Relaxed structures: P63/mmc TaS2(0001) on P212121 BaGeO3(001)

8 cells of TaS2(0001) on 3 of BaGeO3(001), with [1-100] along [010]; the film is strained by +3.7% and −0.9% in the plane and −1.0% along its normal. The learned potential PET-MAD placed the film on the substrate, for up to three pairs of terminations. DFT then relaxed up to 6 Å on each side of the interface, with the rest of the substrate held and the rest of the film rigid, and the same atoms of each slab alone.

The interface (18 Ba, 18 Ge, 54 O, 32 S and 16 Ta atoms), relaxed in r2SCAN+rVV10:
138
Lattice="0 5.7 0 -13.7812 0 0 0 0 43.2" pbc="T T F"
O -12.703 5.239 7.181
O -8.109 5.239 7.181
O -3.515 5.239 7.181
Ba -10.478 1.008 7.585
Ba -5.884 1.008 7.585
Ba -1.291 1.008 7.585
O -12.706 2.298 8.113
O -8.113 2.298 8.113
O -3.519 2.298 8.113
Ge -12.997 3.985 8.296
Ge -8.403 3.985 8.296
Ge -3.809 3.985 8.296
O -10.2 4.011 8.635
O -5.606 4.011 8.635
O -1.013 4.011 8.635
O -12.5 4.425 9.996
O -7.906 4.425 9.996
O -3.312 4.425 9.996
O -10.428 0.567 10.348
O -5.834 0.567 10.348
O -1.24 0.567 10.348
Ge -10.722 4.561 10.264
Ge -6.128 4.561 10.264
Ge -1.535 4.561 10.264
Ba -12.784 1.796 11.069
Ba -8.19 1.796 11.069
Ba -3.597 1.796 11.069
O -10.376 3.496 11.569
O -5.782 3.496 11.569
O -1.189 3.496 11.569
O -12.611 0.644 13.443
O -8.018 0.644 13.443
O -3.424 0.644 13.443
Ba -10.227 4.665 13.919
Ba -5.634 4.665 13.919
Ba -1.04 4.665 13.919
O -12.585 3.449 14.573
O -7.992 3.449 14.573
O -3.398 3.449 14.573
Ge -12.293 1.754 14.722
Ge -7.7 1.754 14.722
Ge -3.106 1.754 14.722
O -10.509 1.648 15.04
O -5.915 1.648 15.04
O -1.322 1.648 15.04
O -12.806 1.202 16.364
O -8.212 1.202 16.364
O -3.618 1.202 16.364
Ge -9.997 1.097 16.682
Ge -5.403 1.097 16.682
Ge -0.809 1.097 16.682
O -10.289 5.101 16.831
O -5.695 5.101 16.831
O -1.101 5.101 16.831
Ba -12.524 3.885 17.485
Ba -7.93 3.885 17.485
Ba -3.337 3.885 17.485
O -10.315 2.206 17.962
O -5.721 2.206 17.962
O -1.127 2.206 17.962
O -8.107 5.047 19.836
O -3.503 5.046 19.838
O -12.702 5.052 19.828
Ba -10.5 1.035 20.324
Ba -5.908 1.041 20.324
Ba -1.317 1.037 20.323
O -12.737 2.265 21.03
O -8.143 2.261 21.041
O -3.559 2.258 21.037
Ge -13.04 3.965 21.118
Ge -8.446 3.962 21.126
Ge -3.846 3.962 21.129
O -10.226 4.082 21.398
O -5.627 4.105 21.393
O -1.038 4.084 21.394
O -12.523 4.536 22.745
O -7.926 4.521 22.757
O -3.326 4.501 22.766
Ge -10.731 4.563 23.077
Ge -6.132 4.577 23.073
Ge -1.53 4.562 23.079
O -10.418 0.549 23.227
O -5.836 0.562 23.246
O -1.254 0.557 23.219
Ba -12.784 1.774 23.8
Ba -8.196 1.796 23.829
Ba -3.591 1.794 23.83
O -10.443 3.325 24.217
O -5.816 3.328 24.194
O -1.196 3.338 24.221
S -2.399 2.82 26.948
S -11.008 5.667 26.91
S -7.562 5.678 26.924
S -4.14 5.678 26.924
S -0.694 5.667 26.91
S -12.741 2.846 26.954
S -9.303 2.82 26.951
S -5.853 2.799 26.952
Ta -11.036 1.86 28.482
Ta -7.583 1.912 28.491
Ta -4.12 1.912 28.489
Ta -0.667 1.861 28.481
Ta -9.272 4.741 28.469
Ta -5.851 4.699 28.469
Ta -2.43 4.74 28.468
Ta -12.743 4.793 28.467
S -12.742 2.849 30
S -9.31 2.833 30.021
S -5.851 2.821 30.046
S -2.392 2.833 30.02
S -11.008 5.662 30.012
S -7.565 5.678 30.002
S -4.137 5.678 30.002
S -0.695 5.662 30.012
S -12.743 0.878 33.012
S -9.297 0.878 33.012
S -5.852 0.878 33.012
S -2.407 0.878 33.012
S -11.02 3.728 33.012
S -7.575 3.728 33.012
S -4.129 3.728 33.012
S -0.684 3.728 33.012
Ta -11.021 1.809 34.541
Ta -7.576 1.809 34.541
Ta -4.13 1.809 34.541
Ta -0.685 1.809 34.541
Ta -12.743 4.659 34.541
Ta -9.298 4.659 34.541
Ta -5.853 4.659 34.541
Ta -2.408 4.659 34.541
S -12.747 0.873 36.087
S -9.302 0.873 36.087
S -5.857 0.873 36.087
S -2.411 0.873 36.087
S -11.025 3.723 36.087
S -7.579 3.723 36.087
S -4.134 3.723 36.087
S -0.689 3.723 36.087

The strained slab of P63/mmc TaS2(0001) alone (32 S and 16 Ta atoms), relaxed in r2SCAN+rVV10:
48
Lattice="0 5.7 0 -13.7812 0 0 0 0 22.4" pbc="T T F"
S -12.74 2.798 6.636
S -9.295 2.797 6.636
S -5.849 2.796 6.635
S -2.403 2.797 6.635
S -11.016 5.646 6.634
S -7.571 5.647 6.636
S -4.127 5.648 6.636
S -0.682 5.646 6.635
Ta -11.018 1.859 8.179
Ta -7.573 1.862 8.179
Ta -4.125 1.863 8.179
Ta -0.68 1.859 8.179
Ta -12.74 4.713 8.179
Ta -9.293 4.712 8.179
Ta -5.849 4.709 8.179
Ta -2.405 4.711 8.179
S -12.74 2.8 9.713
S -9.296 2.799 9.714
S -5.85 2.798 9.714
S -2.403 2.799 9.714
S -11.017 5.648 9.715
S -7.572 5.649 9.714
S -4.127 5.65 9.714
S -0.682 5.648 9.715
S -12.743 0.827 12.679
S -9.298 0.827 12.679
S -5.853 0.827 12.679
S -2.407 0.827 12.679
S -11.021 3.676 12.679
S -7.575 3.676 12.679
S -4.13 3.676 12.679
S -0.685 3.676 12.679
Ta -11.021 1.758 14.208
Ta -7.576 1.758 14.208
Ta -4.131 1.758 14.208
Ta -0.685 1.758 14.208
Ta -12.744 4.608 14.208
Ta -9.299 4.608 14.208
Ta -5.853 4.608 14.208
Ta -2.408 4.608 14.208
S -12.748 0.822 15.754
S -9.303 0.822 15.754
S -5.857 0.822 15.754
S -2.412 0.822 15.754
S -11.025 3.672 15.754
S -7.58 3.672 15.754
S -4.135 3.672 15.754
S -0.689 3.672 15.754
